Relaxed surfaces of BaPtAs (P213)

Miller indices refer to the conventional cell with roughly a = 6.7 Å. A slab's termination, or an adsorbate's site, needn't be the most stable one. Unless it was free, the lattice is the bulk crystal's, which may come from another functional.

A (201) slab (16 As, 16 Ba and 16 Pt atoms), relaxed in r2SCAN:
48
Lattice="6.7631 0 0 0 15.1228 0 0 0 27.3112" pbc="T T F"
As 4.179 5.71 8.49
Pt 4.258 0.094 8.728
Pt 2.737 3.787 8.733
As 2.289 1.425 8.767
Ba 4.216 8.951 8.813
Ba 2.373 12.706 8.797
Ba 5.905 2.775 9.071
As 6.141 13.833 9.18
As 0.653 9.81 9.461
Ba 1.005 6.445 9.56
Pt 5.794 11.592 10.043
Pt 0.925 0.19 10.378
Pt 4.469 6.096 10.902
Pt 2.35 9.568 11.248
As 3.958 11.4 11.64
Ba 2.498 3.329 11.752
Ba 4.258 14.789 11.831
As 6.199 4.794 12.023
As 2.85 7.364 12.218
Ba 5.915 8.782 12.421
Ba 0.902 12.503 12.646
As 0.575 0.745 12.702
Pt 5.733 2.59 12.944
Pt 1.033 6.136 13.331
Pt 4.415 12.011 13.981
Pt 2.351 0.434 14.367
As 3.957 2.28 14.61
Ba 4.283 5.644 14.665
Ba 2.534 9.365 14.89
As 6.232 10.783 15.093
As 2.818 13.353 15.288
Ba 0.876 3.358 15.48
Ba 5.88 14.818 15.56
As 0.576 6.747 15.671
Pt 5.731 8.579 16.063
Pt 1.088 12.052 16.409
Pt 4.307 2.834 16.933
Pt 2.412 6.556 17.268
Ba 4.387 11.703 17.752
As 4.034 8.337 17.85
As 2.759 4.315 18.131
Ba 2.523 0.25 18.241
As 5.67 1.6 18.544
Ba 5.754 5.441 18.514
Ba 0.834 9.196 18.498
Pt 0.877 2.931 18.583
Pt 6.119 14.36 18.579
As 0.797 12.437 18.821

A (110) slab (12 As, 12 Ba and 12 Pt atoms), relaxed in r2SCAN:
36
Lattice="6.7631 0 0 0 9.5645 0 0 0 29.9109" pbc="T T F"
Ba 0.817 0.133 8.133
Ba 2.661 5.718 8.913
As 0.571 3.194 8.961
Pt 4.498 8.541 9.378
As 6.354 7.05 9.624
Pt 5.752 4.739 9.97
Pt 2.305 2.459 10.508
As 2.774 0.068 10.646
Ba 5.789 1.351 11.3
Pt 1.02 8.051 11.344
As 3.936 4.024 11.404
Ba 4.281 7.185 12.476
Ba 0.876 4.77 12.632
As 0.544 7.949 13.739
Ba 2.437 1.093 13.759
Pt 4.378 3.872 13.789
As 6.17 2.379 14.513
Pt 5.705 9.552 14.673
Pt 2.324 7.186 15.238
As 2.788 4.794 15.398
Pt 0.996 3.301 16.121
Ba 5.818 6.08 16.152
As 3.925 8.789 16.172
Ba 4.258 2.404 17.279
Ba 0.899 9.553 17.435
As 0.555 3.149 18.507
Ba 2.407 5.822 18.611
Pt 4.402 8.687 18.567
As 6.156 7.106 19.265
Pt 5.687 4.715 19.403
Pt 2.37 2.434 19.941
As 2.973 0.123 20.287
Pt 1.116 8.197 20.533
As 3.953 3.98 20.95
Ba 6.042 1.456 20.998
Ba 4.198 7.041 21.778

A (502) slab (36 As, 36 Ba and 36 Pt atoms), relaxed in r2SCAN:
108
Lattice="6.7631 0 0 0 36.4205 0 0 0 27.324" pbc="T T F"
As 5.907 5.157 7.852
Ba 2.252 4.022 7.955
Ba 4.217 0.397 8.22
As 4.162 33.554 8.183
Pt 2.729 31.65 8.568
As 2.299 29.299 8.801
As 0.601 1.284 8.882
Pt 4.276 27.979 8.855
Ba 5.91 30.683 8.998
Pt 5.692 3.115 9.137
Ba 2.384 25.485 9.135
Ba 1.004 34.388 9.185
Pt 0.628 6.282 9.369
As 6.155 26.641 9.438
As 4.214 18.488 9.457
Ba 4.211 21.74 9.469
Pt 2.795 16.603 9.946
As 0.654 22.658 10.014
Pt 4.356 12.937 10.126
Ba 2.481 10.456 10.2
As 2.392 14.268 10.257
Ba 5.973 15.631 10.332
Ba 4.239 6.488 10.53
Ba 1.014 19.306 10.46
Pt 5.795 24.476 10.473
Pt 0.929 28.219 10.513
Pt 2.345 1.237 10.631
Pt 4.47 34.145 10.551
As 6.24 11.598 10.684
As 3.981 3.061 10.859
As 0.815 7.712 11.282
Pt 5.822 9.37 11.603
Ba 2.496 31.469 11.616
Ba 0.899 4.209 11.728
As 2.845 35.52 11.74
Pt 4.481 19.083 11.832
Pt 2.337 22.585 11.828
As 6.208 32.957 11.771
Ba 5.904 0.53 11.858
Pt 0.952 13.159 11.869
Ba 4.252 27.83 11.989
As 3.953 24.441 12.076
As 0.569 28.981 12.774
Pt 5.73 30.84 12.868
Ba 2.549 16.415 13.035
As 2.835 20.473 12.982
Ba 0.9 25.629 12.989
Pt 1.035 34.406 12.968
Pt 4.429 3.911 13.107
Pt 2.432 7.449 13.097
As 6.208 17.872 13.062
Ba 5.91 21.896 13.068
As 3.949 9.383 13.151
Ba 4.242 12.775 13.262
Ba 0.86 10.459 14.062
As 0.567 13.851 14.173
Pt 5.813 15.785 14.227
Pt 1.048 19.323 14.217
Ba 2.529 1.338 14.256
As 6.217 2.761 14.342
As 2.826 5.362 14.262
Ba 5.93 6.818 14.289
Ba 4.282 34.025 14.335
Pt 4.417 25.248 14.356
Pt 2.349 28.814 14.456
As 3.951 30.674 14.55
As 0.571 35.213 15.248
Ba 0.87 31.824 15.335
Pt 5.718 0.649 15.496
Pt 1.1 4.151 15.492
Pt 4.334 10.074 15.455
Ba 2.522 22.704 15.466
Ba 4.281 19.025 15.596
As 6.226 24.134 15.584
As 2.827 26.697 15.553
Pt 2.44 13.863 15.721
Ba 5.877 28.185 15.708
As 4.197 15.521 16.042
As 0.6 20.173 16.465
As 2.859 11.635 16.64
Pt 5.726 21.997 16.693
Ba 0.858 16.746 16.794
Pt 1.088 25.51 16.773
Pt 4.311 31.435 16.811
Ba 4.396 3.928 16.864
Pt 2.413 35.179 16.851
Ba 2.592 7.602 16.992
As 5.773 8.966 17.067
Ba 5.862 12.778 17.124
Pt 0.975 10.297 17.198
As 4.036 0.576 17.31
Pt 6.176 6.631 17.378
Ba 0.83 1.494 17.855
As 0.832 4.746 17.867
As 2.773 33.013 17.886
Pt 4.01 16.952 17.955
Ba 4.386 25.266 18.139
Pt 2.31 20.119 18.187
Ba 5.766 34.169 18.189
Ba 2.528 28.971 18.326
As 3.982 21.95 18.442
As 5.68 30.355 18.523
Pt 0.894 31.675 18.469
Pt 6.111 28.004 18.756
Ba 0.836 22.837 19.104
As 0.781 26.1 19.141
Ba 5.634 19.212 19.369
As 2.526 18.077 19.472

A (100) slab (8 As, 8 Ba and 8 Pt atoms), relaxed in r2SCAN:
24
Lattice="6.7631 0 0 0 6.7631 0 0 0 28.0137" pbc="T T F"
Ba 4.051 2.792 7.932
As 0.793 3.748 8.162
Pt 5.751 5.284 8.478
As 3.833 6.356 9.428
Ba 0.822 0.849 9.764
Pt 2.335 4.458 9.993
Pt 4.362 1.115 11.279
Ba 5.874 4.247 11.422
As 2.785 2.89 11.782
As 6.157 0.578 12.841
Ba 2.485 5.924 13.204
Pt 1.015 2.343 13.371
Pt 5.748 5.725 14.642
Ba 4.278 2.543 14.81
As 0.606 3.959 15.173
As 3.978 6.272 16.232
Ba 0.889 0.865 16.592
Pt 2.401 4.497 16.735
Pt 4.428 1.076 18.021
Ba 5.941 4.23 18.249
As 2.93 2.974 18.585
Pt 1.012 1.902 19.536
As 5.97 0.367 19.851
Ba 2.712 6.173 20.082
